Relaxed crystal structures

CoSO4 (Pnma), relaxed in r2SCAN+U+rVV10:
{"group": "Pnma", "cell": {"a": 8.625, "b": 6.641, "c": 4.707}, "sites": [["Co", "4a", 0, 0, 0], ["S", "4c", 0.18, 0.25, 0.4808], ["O", "4c", 0.1282, 0.25, 0.7822], ["O", "4c", 0.3542, 0.25, 0.4606], ["O", "8d", 0.1261, 0.0647, 0.3442]]}

Co2TiO4 (Fd-3m), relaxed in HSE06:
{"group": "Fd-3m", "origin": 2, "cell": {"a": 8.424}, "sites": [["Ti", "8a", 0.125, 0.125, 0.125], ["Co", "16d", 0.5, 0.5, 0.5], ["O", "32e", 0.2504, 0.2504, 0.2504]]}
